Relaxed structures: Y2SeTe2

In Y2SeTe2, a fraction x of the Se atoms was replaced by S. Every composition used one cell of 10 atoms with 2 of these sites, and the atoms and the lattice relaxed.

Y2SeTe2 (Amm2), relaxed in LDA (our DFT code):
{"group": "Amm2", "cell": {"a": 9.569, "b": 4.508, "c": 7.8}, "sites": [["Se", "2b", 0.5, 0, 0.9998], ["Te", "4c", 0.1824, 0, 0.3334], ["Y", "2a", 0, 0, 0.6668], ["Y", "2b", 0.5, 0, 0.3333]]}

Y2SeTe2 (Amm2), relaxed in optB86b-vdW (VASP):
{"group": "Amm2", "cell": {"a": 9.729, "b": 4.575, "c": 7.92}, "sites": [["Se", "2b", 0.5, 0, 0.9999], ["Te", "4c", 0.1824, 0, 0.3334], ["Y", "2a", 0, 0, 0.6668], ["Y", "2b", 0.5, 0, 0.3333]]}

Y2SeTe2 (Amm2), relaxed in r2SCAN (our DFT code):
{"group": "Amm2", "cell": {"a": 9.784, "b": 4.599, "c": 7.961}, "sites": [["Se", "2b", 0.5, 0, 0.9998], ["Te", "4c", 0.1818, 0, 0.3334], ["Y", "2a", 0, 0, 0.6668], ["Y", "2b", 0.5, 0, 0.3333]]}

Y2SeTe2 (Amm2), relaxed in PBE (SIESTA):
{"group": "Amm2", "cell": {"a": 9.813, "b": 4.615, "c": 7.988}, "sites": [["Se", "2b", 0.5, 0, 0.9998], ["Te", "4c", 0.1819, 0, 0.3334], ["Y", "2a", 0, 0, 0.6668], ["Y", "2b", 0.5, 0, 0.3333]]}

Y4SeSTe4 (Imm2), relaxed in optB86b-vdW (VASP):
{"group": "Imm2", "cell": {"a": 4.505, "b": 19.497, "c": 7.813}, "sites": [["S", "2b", 0, 0.5, 0.0024], ["Se", "2a", 0, 0, 0.9972], ["Te", "4d", 0, 0.1581, 0.6647], ["Te", "4d", 0, 0.3415, 0.6688], ["Y", "2a", 0, 0, 0.6573], ["Y", "2b", 0, 0.5, 0.676], ["Y", "4d", 0, 0.2508, 0.3335]]}

Y4SeSTe4 (Imm2), relaxed in PBE (SIESTA):
{"group": "Imm2", "cell": {"a": 4.541, "b": 19.66, "c": 7.884}, "sites": [["S", "2b", 0, 0.5, 0.9979], ["Se", "2a", 0, 0, 0.0027], ["Te", "4d", 0, 0.1583, 0.3357], ["Te", "4d", 0, 0.3413, 0.3309], ["Y", "2a", 0, 0, 0.3425], ["Y", "2b", 0, 0.5, 0.324], ["Y", "4d", 0, 0.2508, 0.6665]]}

Y2STe2 (Amm2), relaxed in LDA (our DFT code):
{"group": "Amm2", "cell": {"a": 9.612, "b": 4.384, "c": 7.584}, "sites": [["S", "2b", 0.5, 0, 0.9998], ["Te", "4c", 0.1845, 0, 0.3334], ["Y", "2a", 0, 0, 0.6669], ["Y", "2b", 0.5, 0, 0.3333]]}

Y2STe2 (Amm2), relaxed in optB86b-vdW (VASP):
{"group": "Amm2", "cell": {"a": 9.771, "b": 4.446, "c": 7.693}, "sites": [["S", "2b", 0.5, 0, 0.9998], ["Te", "4c", 0.1845, 0, 0.3334], ["Y", "2a", 0, 0, 0.6668], ["Y", "2b", 0.5, 0, 0.3333]]}

Y2STe2 (Amm2), relaxed in r2SCAN (our DFT code):
{"group": "Amm2", "cell": {"a": 9.818, "b": 4.474, "c": 7.745}, "sites": [["S", "2b", 0.5, 0, 0.9999], ["Te", "4c", 0.1837, 0, 0.3334], ["Y", "2a", 0, 0, 0.6668], ["Y", "2b", 0.5, 0, 0.3333]]}

Y2STe2 (Amm2), relaxed in PBE (SIESTA):
{"group": "Amm2", "cell": {"a": 9.846, "b": 4.481, "c": 7.757}, "sites": [["S", "2b", 0.5, 0, 0], ["Te", "4c", 0.1839, 0, 0.3333], ["Y", "2a", 0, 0, 0.6667], ["Y", "2b", 0.5, 0, 0.3334]]}
